Relaxed surfaces of SrPdSi (P213)

Miller indices refer to the conventional cell with roughly a = 6.5 Å. A slab's termination, or an adsorbate's site, needn't be the most stable one. Unless it was free, the lattice is the bulk crystal's, which may come from another functional.

A (210) slab (12 Pd, 12 Si and 12 Sr atoms), relaxed in RPBE:
36
Lattice="6.6258 0 0 0 14.8158 0 0 0 23.7495" pbc="T T F"
Pd 0.663 11.001 7.956
Pd 2.307 7.701 8.325
Si 0.947 5.772 8.503
Sr 2.598 13.494 8.548
Sr 0.87 2.505 8.657
Si 2.551 9.963 8.874
Si 5.733 12.409 8.986
Sr 5.704 8.52 9.099
Si 4.335 1.5 9.279
Sr 4.055 4.833 9.281
Pd 6.031 14.633 9.648
Pd 4.122 11.095 10.186
Pd 0.487 5.174 10.732
Pd 2.714 1.733 11.034
Si 1.109 14.81 11.305
Sr 2.432 7.78 11.509
Sr 0.945 11.448 11.553
Si 2.15 3.908 11.858
Si 5.463 6.463 11.892
Sr 5.745 2.591 12.24
Sr 4.258 13.739 12.196
Si 4.422 10.377 12.445
Pd 6.027 8.638 12.715
Pd 3.8 5.197 13.018
Pd 0.81 14.091 13.563
Pd 2.718 10.554 14.101
Sr 0.743 5.538 14.469
Si 1.022 8.872 14.47
Sr 2.391 1.851 14.65
Si 2.42 12.777 14.763
Si 5.864 0.408 14.876
Sr 4.183 7.866 15.092
Si 4.26 4.599 15.247
Sr 5.911 11.693 15.201
Pd 5.62 2.67 15.424
Pd 3.976 14.185 15.793

A (210) slab with H added as an adsorbate (1 H, 12 Pd, 12 Si and 12 Sr atoms), relaxed in RPBE with the first 22 atoms held:
37
Lattice="6.6258 0 0 0 14.8158 0 0 0 23.7495" pbc="T T F"
Pd 0.663 11.001 6.706
Pd 2.307 7.701 7.075
Si 0.947 5.772 7.253
Sr 2.598 13.494 7.298
Sr 0.87 2.505 7.407
Si 2.551 9.963 7.624
Si 5.733 12.409 7.736
Sr 5.704 8.52 7.849
Si 4.335 1.5 8.029
Sr 4.055 4.833 8.031
Pd 6.031 14.633 8.398
Pd 4.122 11.095 8.936
Pd 0.487 5.174 9.482
Pd 2.714 1.733 9.784
Si 1.109 14.81 10.055
Sr 2.432 7.78 10.259
Sr 0.945 11.448 10.303
Si 2.15 3.908 10.608
Si 5.463 6.463 10.642
Sr 4.258 13.739 10.946
Sr 5.745 2.591 10.99
Si 4.422 10.377 11.195
Pd 6.014 8.63 11.462
Pd 3.781 5.188 11.759
Pd 0.821 14.103 12.319
Pd 2.688 10.541 12.833
Sr 0.719 5.515 13.236
Si 1.005 8.849 13.225
Sr 2.434 1.873 13.41
Si 2.401 12.754 13.52
Si 5.902 0.463 13.638
Sr 4.174 7.926 13.844
Sr 5.908 11.703 13.933
Pd 5.657 2.745 14.114
Si 4.197 4.663 14.067
Pd 3.999 14.178 14.462
H 2.836 4.239 14.767

A (210) slab with H added as an adsorbate (1 H, 12 Pd, 12 Si and 12 Sr atoms), relaxed in RPBE with the first 22 atoms held:
37
Lattice="6.6258 0 0 0 14.8158 0 0 0 23.7495" pbc="T T F"
Pd 0.663 11.001 6.706
Pd 2.307 7.701 7.075
Si 0.947 5.772 7.253
Sr 2.598 13.494 7.298
Sr 0.87 2.505 7.407
Si 2.551 9.963 7.624
Si 5.733 12.409 7.736
Sr 5.704 8.52 7.849
Si 4.335 1.5 8.029
Sr 4.055 4.833 8.031
Pd 6.031 14.633 8.398
Pd 4.122 11.095 8.936
Pd 0.487 5.174 9.482
Pd 2.714 1.733 9.784
Si 1.109 14.81 10.055
Sr 2.432 7.78 10.259
Sr 0.945 11.448 10.303
Si 2.15 3.908 10.608
Si 5.463 6.463 10.642
Sr 4.258 13.739 10.946
Sr 5.745 2.591 10.99
Si 4.422 10.377 11.195
Pd 6.031 8.641 11.438
Pd 3.808 5.202 11.779
Pd 0.867 14.067 12.313
Pd 2.714 10.567 12.845
Sr 0.709 5.56 13.229
Si 1.017 8.871 13.199
Sr 2.382 1.905 13.386
Si 5.932 0.365 13.607
Si 2.465 12.777 13.553
Sr 4.161 7.89 13.784
Sr 5.931 11.692 13.948
Si 4.211 4.617 14.072
Pd 5.527 2.601 14.16
Pd 3.995 14.262 14.512
H 5.015 5.773 14.845

A (210) slab with H added as an adsorbate (1 H, 12 Pd, 12 Si and 12 Sr atoms), relaxed in RPBE with the first 22 atoms held:
37
Lattice="6.6258 0 0 0 14.8158 0 0 0 23.7495" pbc="T T F"
Pd 0.663 11.001 6.706
Pd 2.307 7.701 7.075
Si 0.947 5.772 7.253
Sr 2.598 13.494 7.298
Sr 0.87 2.505 7.407
Si 2.551 9.963 7.624
Si 5.733 12.409 7.736
Sr 5.704 8.52 7.849
Si 4.335 1.5 8.029
Sr 4.055 4.833 8.031
Pd 6.031 14.633 8.398
Pd 4.122 11.095 8.936
Pd 0.487 5.174 9.482
Pd 2.714 1.733 9.784
Si 1.109 14.81 10.055
Sr 2.432 7.78 10.259
Sr 0.945 11.448 10.303
Si 2.15 3.908 10.608
Si 5.463 6.463 10.642
Sr 4.258 13.739 10.946
Sr 5.745 2.591 10.99
Si 4.422 10.377 11.195
Pd 6.031 8.642 11.465
Pd 3.815 5.181 11.765
Pd 0.714 14.135 12.322
Pd 2.713 10.55 12.842
Sr 0.785 5.509 13.224
Si 1.038 8.85 13.217
Sr 2.42 1.81 13.417
Si 2.331 12.78 13.454
Si 5.723 0.455 13.646
Sr 4.19 7.828 13.806
Si 4.291 4.496 13.937
Sr 5.892 11.669 13.943
Pd 5.861 2.755 14.19
H 0.782 3.31 14.646
Pd 3.925 14.08 14.563

A (110) slab (8 Pd, 8 Si and 8 Sr atoms), relaxed in RPBE:
24
Lattice="6.6258 0 0 0 9.3703 0 0 0 24.7293" pbc="T T F"
Sr 0.982 0.255 8.008
Si 4.297 8.535 8.781
Sr 2.455 5.74 8.895
Pd 0.523 3.236 9.159
Pd 6.028 7.153 9.597
Si 5.517 4.857 9.69
Si 2.355 2.337 10.304
Pd 2.723 9.342 10.38
Sr 5.693 1.219 11.165
Pd 3.938 3.89 11.183
Si 1.045 7.832 11.195
Sr 4.198 7.03 12.315
Sr 0.885 4.683 12.414
Si 4.358 3.88 13.535
Pd 0.625 7.822 13.546
Sr 2.38 1.124 13.565
Pd 6.036 2.371 14.349
Si 5.668 0.006 14.425
Si 2.204 6.856 15.039
Pd 2.715 4.56 15.132
Pd 3.836 8.477 15.57
Sr 5.768 5.973 15.834
Si 0.984 3.178 15.948
Sr 4.295 2.088 16.721

A (110) slab with H added as an adsorbate (1 H, 8 Pd, 8 Si and 8 Sr atoms), relaxed in RPBE with the first 16 atoms held:
25
Lattice="6.6258 0 0 0 9.3703 0 0 0 24.7293" pbc="T T F"
Sr 0.982 0.255 6.758
Si 4.297 8.535 7.531
Sr 2.455 5.74 7.645
Pd 0.523 3.236 7.909
Pd 6.028 7.153 8.347
Si 5.517 4.857 8.44
Si 2.355 2.337 9.054
Pd 2.723 9.342 9.13
Sr 5.693 1.219 9.915
Pd 3.938 3.89 9.933
Si 1.045 7.832 9.945
Sr 4.198 7.03 11.065
Sr 0.885 4.683 11.164
Sr 2.38 1.124 12.315
Si 4.358 3.88 12.285
Pd 0.625 7.822 12.296
Pd 6.024 2.35 13.066
Si 5.664 9.36 13.181
Si 2.211 6.924 13.809
Pd 2.769 4.651 13.909
Pd 3.86 8.503 14.384
Si 1.034 3.203 14.605
Sr 5.801 5.997 14.583
Sr 4.322 2.142 15.465
H 0.124 3.64 15.864

A (110) slab with H added as an adsorbate (1 H, 8 Pd, 8 Si and 8 Sr atoms), relaxed in RPBE with the first 16 atoms held:
25
Lattice="6.6258 0 0 0 9.3703 0 0 0 24.7293" pbc="T T F"
Sr 0.982 0.255 6.758
Si 4.297 8.535 7.531
Sr 2.455 5.74 7.645
Pd 0.523 3.236 7.909
Pd 6.028 7.153 8.347
Si 5.517 4.857 8.44
Si 2.355 2.337 9.054
Pd 2.723 9.342 9.13
Sr 5.693 1.219 9.915
Pd 3.938 3.89 9.933
Si 1.045 7.832 9.945
Sr 4.198 7.03 11.065
Sr 0.885 4.683 11.164
Sr 2.38 1.124 12.315
Si 4.358 3.88 12.285
Pd 0.625 7.822 12.296
Pd 6.004 2.331 13.089
Si 5.587 9.334 13.097
Si 2.307 6.955 13.756
Pd 2.728 4.627 13.862
Pd 3.89 8.525 14.547
Si 0.961 3.242 14.618
Sr 5.804 6.059 14.616
Sr 4.313 2.156 15.547
H 4.098 9.08 16.149

A (110) slab with H added as an adsorbate (1 H, 8 Pd, 8 Si and 8 Sr atoms), relaxed in RPBE with the first 16 atoms held:
25
Lattice="6.6258 0 0 0 9.3703 0 0 0 24.7293" pbc="T T F"
Sr 0.982 0.255 6.758
Si 4.297 8.535 7.531
Sr 2.455 5.74 7.645
Pd 0.523 3.236 7.909
Pd 6.028 7.153 8.347
Si 5.517 4.857 8.44
Si 2.355 2.337 9.054
Pd 2.723 9.342 9.13
Sr 5.693 1.219 9.915
Pd 3.938 3.89 9.933
Si 1.045 7.832 9.945
Sr 4.198 7.03 11.065
Sr 0.885 4.683 11.164
Sr 2.38 1.124 12.315
Si 4.358 3.88 12.285
Pd 0.625 7.822 12.296
Pd 6.042 2.376 13.11
Si 5.666 0.002 13.178
Si 2.191 6.875 13.828
Pd 2.707 4.566 13.88
Pd 3.844 8.486 14.367
Sr 5.751 5.961 14.579
Si 0.984 3.187 14.715
H 2.459 7.725 15.27
Sr 4.289 2.102 15.484
